Relaxed point defects in Cu2AlBS4 (I-4)

Each is one defect in a periodic cell, named by the atoms that it adds and removes. Nearby atoms may have rearranged, and its site needn't be the most stable one. Unless it was free, the lattice is the bulk crystal's, which may come from another functional.

Mg in place of one Al atom (Al11B12Cu24MgS48, charge -1), relaxed in r2SCAN:
96
Lattice="-7.6827 -7.6827 -4.9261 7.6827 -7.6827 -4.9261 5.1218 -5.1218 9.8522" pbc="T T T"
S 1.454 -14.26 -8.527
Cu -0.006 -12.821 -7.425
S 1.487 -16.542 -6.35
S -3.699 -11.37 -6.287
S 1.424 -11.382 -6.288
Cu 2.551 -12.808 -4.921
Al -0.008 -10.28 -4.93
Al -5.113 -10.249 -4.937
Al 5.121 -10.242 -4.918
Cu 2.536 -7.741 -4.925
S 3.983 -16.796 -3.569
S -1.12 -11.691 -3.581
S 4 -11.673 -3.586
S 1.102 -8.851 -3.576
S -3.958 -8.822 -3.636
S 6.226 -8.8 -3.598
S -1.123 -6.564 -3.579
S 3.952 -6.568 -3.628
S 1.166 -13.876 -3.502
B 5.122 -12.799 -2.464
Cu -2.56 -10.261 -2.476
Cu 7.69 -10.241 -2.504
B -5.102 -7.74 -2.488
B -0.007 -7.704 -2.46
B 5.1 -7.639 -2.481
Cu -2.572 -5.137 -2.457
Cu 2.551 -5.129 -2.476
Cu 2.55 -15.362 -2.427
B 0.043 -12.785 -2.438
Cu 2.572 -10.25 -2.439
S 6.258 -11.671 -1.362
S 6.193 -6.515 -1.422
S 3.979 -19.049 -1.337
S -1.116 -13.914 -1.323
S 4.004 -13.909 -1.322
S 1.123 -11.642 -1.286
S -1.148 -8.807 -1.332
S 3.998 -8.8 -1.344
S -4.003 -6.576 -1.346
S 1.128 -6.58 -1.344
S -1.14 -3.688 -1.342
Cu 5.123 -15.369 -0.004
Al 2.557 -12.795 0.004
Al 7.676 -12.787 -0.003
Cu 5.125 -10.255 0
Cu -0.021 -10.217 0.032
Cu 10.231 -10.241 -0.003
Al -2.589 -7.686 0.002
Al 2.579 -7.686 -0.003
Mg 7.682 -7.684 0.001
Cu -0.011 -5.138 -0.01
Cu 5.105 -5.136 -0.008
S 3.663 -16.494 1.311
S 1.433 -14.234 1.337
S 6.564 -14.237 1.33
S -1.459 -11.372 1.347
S 3.676 -11.377 1.349
S 8.785 -11.374 1.346
S -1.451 -6.258 1.338
S 1.452 -4.014 1.31
S 6.503 -9.175 1.417
S 1.444 -9.096 1.351
S 3.692 -6.269 1.355
B 2.556 -15.372 2.449
B 7.674 -15.377 2.455
Cu -0.012 -12.809 2.458
Cu 5.115 -12.816 2.459
Cu 10.226 -12.805 2.457
B 7.622 -10.27 2.48
B -2.577 -10.244 2.469
B 2.556 -10.243 2.465
Cu -0.011 -7.681 2.467
Cu 5.132 -7.693 2.505
B 2.563 -5.132 2.456
S 3.7 -14.266 3.571
S 8.807 -14.264 3.578
S 1.425 -11.37 3.575
S 6.535 -11.415 3.622
S -1.432 -9.132 3.589
S 3.672 -9.137 3.611
S 8.784 -9.14 3.588
S 1.421 -6.239 3.583
S 3.689 -4.01 3.58
Cu 2.586 -12.8 4.893
Cu 12.796 -12.807 4.921
Al -0.004 -10.261 4.927
Al 5.116 -10.261 4.928
Al 10.211 -10.249 4.92
Cu 2.545 -7.677 4.928
Cu 7.675 -7.691 4.927
Al 5.12 -5.127 4.918
S 1.116 -8.821 6.262
S 6.229 -8.818 6.266
S 3.994 -6.551 6.268
B 5.11 -7.689 7.387
S 6.243 -6.571 8.508

Mg in place of one Al atom (Al11B12Cu24MgS48, charge +1, atomic moments summing to 1.8 μB), relaxed in r2SCAN:
96
Lattice="-7.6827 -7.6827 -4.9261 7.6827 -7.6827 -4.9261 5.1218 -5.1218 9.8522" pbc="T T T"
S 1.445 -14.259 -8.529
Cu -0.017 -12.814 -7.428
S 1.485 -16.546 -6.361
S -3.704 -11.378 -6.282
S 1.421 -11.383 -6.291
Cu 2.548 -12.813 -4.926
Al -0.011 -10.27 -4.928
Al -5.118 -10.244 -4.938
Al 5.116 -10.245 -4.93
Cu 2.53 -7.745 -4.923
S 3.976 -16.796 -3.569
S -1.123 -11.693 -3.582
S 3.989 -11.671 -3.586
S -3.957 -8.818 -3.635
S 1.104 -8.846 -3.568
S 6.223 -8.8 -3.593
S -1.131 -6.567 -3.574
S 3.943 -6.571 -3.628
S 1.169 -13.871 -3.501
B 5.113 -12.805 -2.474
Cu -2.564 -10.261 -2.479
Cu 7.687 -10.24 -2.504
B -5.103 -7.735 -2.499
B -0.011 -7.701 -2.456
B 5.093 -7.64 -2.483
Cu -2.578 -5.135 -2.457
Cu 2.545 -5.127 -2.478
Cu 2.542 -15.354 -2.442
B 0.039 -12.781 -2.436
Cu 2.571 -10.245 -2.437
S 6.249 -11.675 -1.366
S 6.189 -6.509 -1.429
S 3.976 -19.056 -1.341
S -1.115 -13.914 -1.328
S 3.999 -13.918 -1.331
S 1.12 -11.641 -1.289
S -1.151 -8.811 -1.336
S 3.996 -8.795 -1.341
S -4.011 -6.578 -1.35
S 1.124 -6.573 -1.343
S -1.14 -3.692 -1.345
Cu 5.112 -15.369 -0.002
Al 2.548 -12.8 0.008
Al 7.676 -12.797 -0.001
Cu -0.025 -10.216 0.029
Cu 5.126 -10.249 -0.002
Cu 10.22 -10.235 -0.006
Al -2.586 -7.688 -0.003
Al 2.564 -7.687 0.001
Mg 7.679 -7.685 -0.002
Cu -0.01 -5.132 -0.008
Cu 5.105 -5.141 -0.008
S 3.659 -16.495 1.317
S 1.425 -14.243 1.341
S 6.552 -14.238 1.331
S 3.676 -11.379 1.345
S 8.78 -11.371 1.347
S -1.452 -6.257 1.335
S 1.445 -4.015 1.325
S -1.455 -11.368 1.35
S 6.496 -9.177 1.424
S 1.435 -9.101 1.352
S 3.687 -6.261 1.363
B 7.675 -15.377 2.449
B 2.551 -15.375 2.457
Cu -0.016 -12.809 2.458
Cu 5.111 -12.812 2.462
Cu 10.223 -12.804 2.452
B 7.62 -10.277 2.487
B -2.58 -10.249 2.47
B 2.551 -10.245 2.457
Cu -0.016 -7.681 2.466
Cu 5.127 -7.692 2.501
B 2.558 -5.13 2.471
S 3.694 -14.263 3.57
S 8.801 -14.258 3.572
S 1.427 -11.374 3.572
S 6.535 -11.419 3.623
S -1.442 -9.128 3.586
S 3.671 -9.138 3.6
S 8.781 -9.137 3.584
S 1.419 -6.246 3.586
S 3.689 -4.004 3.584
Cu 2.585 -12.8 4.892
Cu 12.788 -12.81 4.92
Al -0.006 -10.258 4.916
Al 5.115 -10.265 4.934
Al 10.21 -10.258 4.919
Cu 2.548 -7.686 4.925
Cu 7.669 -7.689 4.924
Al 5.119 -5.124 4.927
S 1.116 -8.822 6.26
S 6.229 -8.815 6.265
S 3.989 -6.554 6.267
B 5.108 -7.69 7.385
S 6.237 -6.569 8.507

Mg in place of one Al atom (Al11B12Cu24MgS48, atomic moments summing to 0.9 μB), relaxed in r2SCAN:
96
Lattice="-7.6827 -7.6827 -4.9261 7.6827 -7.6827 -4.9261 5.1218 -5.1218 9.8522" pbc="T T T"
S 1.451 -14.257 -8.528
Cu -0.009 -12.817 -7.428
S 1.485 -16.543 -6.359
S -3.702 -11.373 -6.28
S 1.422 -11.381 -6.292
Cu 2.546 -12.806 -4.921
Al -0.011 -10.274 -4.929
Al -5.116 -10.244 -4.935
Al 5.119 -10.245 -4.929
Cu 2.533 -7.743 -4.923
Cu 7.673 -7.687 -4.93
S 3.981 -16.794 -3.569
S -1.122 -11.694 -3.584
S 3.994 -11.67 -3.587
S -3.957 -8.817 -3.636
S 1.105 -8.85 -3.571
S 6.223 -8.802 -3.6
S -1.125 -6.564 -3.577
S 3.946 -6.567 -3.63
S 1.169 -13.873 -3.5
B 5.116 -12.801 -2.471
Cu -2.562 -10.261 -2.48
Cu 7.692 -10.244 -2.506
B -5.1 -7.735 -2.493
B -0.008 -7.702 -2.459
B 5.097 -7.64 -2.488
Cu -2.573 -5.138 -2.458
Cu 2.549 -5.126 -2.477
Cu 2.551 -15.352 -2.437
B 0.04 -12.782 -2.437
Cu 2.574 -10.247 -2.435
S 6.253 -11.672 -1.363
S 6.193 -6.513 -1.431
S 3.979 -19.054 -1.34
S -1.116 -13.912 -1.326
S 4.002 -13.913 -1.327
S 1.121 -11.642 -1.287
S -1.15 -8.807 -1.335
S 3.999 -8.794 -1.342
S -4.007 -6.574 -1.346
S 1.127 -6.575 -1.344
S -1.138 -3.691 -1.344
Cu 5.116 -15.369 -0.001
Al 2.548 -12.799 0.008
Al 7.679 -12.793 -0.002
Cu -0.022 -10.214 0.03
Cu 5.128 -10.25 0.001
Cu 10.227 -10.231 -0.009
Al -2.585 -7.684 -0.003
Al 2.569 -7.684 -0.001
Mg 7.683 -7.684 -0.002
Cu -0.009 -5.135 -0.01
Cu 5.105 -5.141 -0.01
S 3.659 -16.497 1.316
S 1.427 -14.242 1.34
S 6.558 -14.237 1.328
S -1.456 -11.368 1.348
S 3.676 -11.38 1.346
S 8.785 -11.372 1.344
S -1.45 -6.256 1.338
S 1.45 -4.016 1.319
S 6.501 -9.174 1.421
S 1.441 -9.098 1.351
S 3.69 -6.263 1.361
B 7.676 -15.377 2.449
B 2.552 -15.374 2.455
Cu -0.014 -12.809 2.459
Cu 5.116 -12.813 2.462
Cu 10.224 -12.806 2.454
B 7.622 -10.275 2.481
B -2.578 -10.247 2.47
B 2.555 -10.243 2.461
Cu -0.012 -7.681 2.466
Cu 5.133 -7.692 2.502
B 2.561 -5.128 2.468
S 3.696 -14.264 3.569
S 8.804 -14.262 3.574
S 1.428 -11.371 3.573
S 6.536 -11.416 3.622
S -1.436 -9.13 3.588
S 3.674 -9.137 3.603
S 8.784 -9.137 3.584
S 1.421 -6.243 3.585
S 3.691 -4.006 3.585
Cu 2.588 -12.8 4.893
Al -0.001 -10.256 4.92
Al 5.117 -10.262 4.932
Al 10.212 -10.256 4.916
Cu 2.548 -7.683 4.924
Cu 7.67 -7.69 4.923
Al 5.119 -5.125 4.927
S 1.118 -8.821 6.26
S 6.229 -8.816 6.266
S 3.993 -6.554 6.267
B 5.109 -7.689 7.387
S 6.241 -6.571 8.509
